Relaxed structures: Fm-3m BaO(100) on Fm-3m KBr(110)

6 cells of BaO(100) on 3 of KBr(110), with [011] along [1-1-2]; the film is strained by +2.8% and −3.1% in the plane and +0.2% along its normal. The learned potential PET-MAD placed the film on the substrate, for up to three pairs of terminations. DFT then relaxed up to 6 Å on each side of the interface, with the rest of the substrate held and the rest of the film rigid, and the same atoms of each slab alone.

The interface (42 Ba, 24 Br, 24 K and 42 O atoms), relaxed in r2SCAN+rVV10:
132
Lattice="4.6282 6.5452 0 -9.2563 6.5452 0 0 0 50.4" pbc="T T F"
K -2.32 3.267 7.345
K 2.308 3.267 7.345
Br -6.93 6.542 7.282
Br -2.302 6.542 7.282
Br 2.326 6.542 7.282
K -2.32 9.812 7.345
K -9.251 6.546 9.517
K -4.623 6.546 9.517
K 0.005 6.546 9.517
Br -4.631 3.275 9.553
Br -0.002 3.275 9.553
Br -4.631 9.82 9.553
K -2.314 3.273 11.879
K 2.314 3.273 11.879
Br -6.942 6.545 11.879
Br -2.314 6.545 11.879
Br 2.314 6.545 11.879
K -2.314 9.818 11.879
K 0 0 14.193
Br -4.628 3.273 14.193
Br 0 3.273 14.193
K -4.628 6.545 14.193
K 0 6.545 14.193
Br -4.628 9.818 14.193
K -2.314 3.273 16.507
K 2.314 3.273 16.507
Br -6.942 6.545 16.507
Br -2.314 6.545 16.507
Br 2.314 6.545 16.507
K -2.314 9.818 16.507
K 0 0 18.821
Br -4.628 3.273 18.821
Br 0 3.273 18.821
K -4.628 6.545 18.821
K 0 6.545 18.821
Br -4.628 9.818 18.821
K -2.313 3.279 21.086
Br -6.93 6.544 21.157
Br -2.348 6.529 21.229
Br 2.358 6.565 21.212
K -2.371 9.777 21.151
K -6.889 9.854 21.157
Br -0.013 3.347 23.246
Br 0.004 9.742 23.228
K 0.119 0.179 23.46
K -4.733 6.349 23.509
Br -4.626 9.833 23.45
K 0.029 6.555 23.573
O 0.085 6.58 26.407
Ba 0.482 3.819 26.511
O -5.276 5.619 26.493
O -8.435 7.552 26.53
Ba -5.678 8.298 26.525
Ba -0.285 9.341 26.515
Ba -3.388 11.414 26.519
Ba -2.587 6.017 26.616
Ba 2.774 7.152 26.618
O -2.234 3.316 26.81
O 3.157 4.487 26.775
O -2.986 8.696 26.779
O 0.492 3.865 29.23
Ba -5.304 5.5 29.239
O -2.582 6.044 29.225
O 2.768 7.12 29.227
Ba -8.387 7.665 29.243
O -5.731 8.195 29.197
O -0.3 9.302 29.235
O -3.331 11.513 29.19
Ba -2.215 3.311 29.335
Ba 0.097 6.582 29.262
Ba -2.988 8.776 29.314
Ba -6.072 10.935 29.311
O -2.218 3.311 32.057
Ba 0.481 3.856 32.057
O -5.304 5.492 32.057
Ba -2.604 6.038 32.057
O 0.096 6.583 32.057
Ba 2.795 7.128 32.057
O -8.389 7.674 32.057
Ba -5.69 8.219 32.057
O -2.99 8.765 32.057
Ba -0.29 9.31 32.057
O -6.075 10.947 32.057
Ba -3.376 11.492 32.057
Ba -2.218 3.311 34.822
O 0.481 3.856 34.822
Ba -5.304 5.492 34.822
O -2.604 6.038 34.822
Ba 0.096 6.583 34.822
O 2.795 7.128 34.822
Ba -8.389 7.674 34.822
O -5.69 8.219 34.822
Ba -2.99 8.765 34.822
O -0.29 9.31 34.822
Ba -6.075 10.947 34.822
O -3.376 11.492 34.822
O -2.218 3.311 37.587
Ba 0.481 3.856 37.587
O -5.304 5.492 37.587
Ba -2.604 6.038 37.587
O 0.096 6.583 37.587
Ba 2.795 7.128 37.587
O -8.389 7.674 37.587
Ba -5.69 8.219 37.587
O -2.99 8.765 37.587
Ba -0.29 9.31 37.587
O -6.075 10.947 37.587
Ba -3.376 11.492 37.587
Ba -2.217 3.313 40.368
O 0.47 3.854 40.43
Ba -5.302 5.495 40.368
O -2.616 6.036 40.43
Ba 0.097 6.586 40.368
O 2.784 7.127 40.43
Ba -8.388 7.677 40.368
O -5.701 8.217 40.43
Ba -2.988 8.768 40.368
O -0.302 9.308 40.43
Ba -6.073 10.95 40.368
O -3.387 11.49 40.43
O -2.22 3.298 42.957
O -5.306 5.48 42.957
O 0.094 6.57 42.957
O -8.391 7.661 42.957
O -2.992 8.752 42.957
O -6.077 10.934 42.957
Ba 0.479 3.854 43.098
Ba -2.606 6.036 43.098
Ba 2.794 7.127 43.098
Ba -5.691 8.218 43.098
Ba -0.292 9.309 43.098
Ba -3.377 11.491 43.098

The strained slab of Fm-3m BaO(100) alone (42 Ba and 42 O atoms), relaxed in r2SCAN+rVV10:
84
Lattice="4.6282 6.5452 0 -9.2563 6.5452 0 0 0 30.24" pbc="T T F"
Ba 0.489 3.849 6.854
Ba -2.597 6.03 6.853
Ba 2.804 7.121 6.856
Ba -5.683 8.213 6.854
Ba -0.283 9.303 6.854
Ba -3.366 11.485 6.855
O -2.215 3.302 6.993
O -5.301 5.483 6.993
O 0.097 6.574 6.993
O -8.386 7.664 6.993
O -2.986 8.755 6.993
O -6.073 10.935 6.993
O 0.489 3.852 9.499
O -2.596 6.034 9.5
O 2.803 7.124 9.498
O -5.682 8.215 9.499
O -0.282 9.307 9.499
O -3.367 11.489 9.499
Ba -2.211 3.309 9.581
Ba -5.297 5.487 9.582
Ba 0.101 6.58 9.582
Ba -8.383 7.669 9.582
Ba -2.985 8.759 9.581
Ba -6.07 10.942 9.581
O -2.21 3.309 12.361
Ba 0.49 3.854 12.361
O -5.295 5.491 12.361
Ba -2.595 6.036 12.361
O 0.104 6.582 12.361
Ba 2.804 7.127 12.361
O -8.381 7.673 12.361
Ba -5.681 8.218 12.361
O -2.981 8.763 12.361
Ba -0.281 9.309 12.361
O -6.067 10.945 12.361
Ba -3.367 11.491 12.361
Ba -2.21 3.309 15.126
O 0.49 3.854 15.126
Ba -5.295 5.491 15.126
O -2.595 6.036 15.126
Ba 0.104 6.582 15.126
O 2.804 7.127 15.126
Ba -8.381 7.673 15.126
O -5.681 8.218 15.126
Ba -2.981 8.763 15.126
O -0.281 9.309 15.126
Ba -6.067 10.945 15.126
O -3.367 11.491 15.126
O -2.21 3.309 17.892
Ba 0.49 3.854 17.892
O -5.295 5.491 17.892
Ba -2.595 6.036 17.892
O 0.104 6.582 17.892
Ba 2.804 7.127 17.892
O -8.381 7.673 17.892
Ba -5.681 8.218 17.892
O -2.981 8.763 17.892
Ba -0.281 9.309 17.892
O -6.067 10.945 17.892
Ba -3.367 11.491 17.892
Ba -2.208 3.312 20.672
O 0.478 3.853 20.735
Ba -5.293 5.494 20.672
O -2.607 6.034 20.735
Ba 0.106 6.585 20.672
O 2.792 7.125 20.735
Ba -8.379 7.676 20.672
O -5.693 8.216 20.735
Ba -2.979 8.766 20.672
O -0.293 9.307 20.735
Ba -6.065 10.948 20.672
O -3.379 11.489 20.735
O -2.212 3.296 23.262
O -5.297 5.478 23.262
O 0.102 6.569 23.262
O -8.383 7.66 23.262
O -2.983 8.751 23.262
O -6.068 10.932 23.262
Ba 0.488 3.853 23.403
Ba -2.597 6.035 23.403
Ba 2.802 7.126 23.403
Ba -5.683 8.216 23.403
Ba -0.283 9.307 23.403
Ba -3.369 11.489 23.403
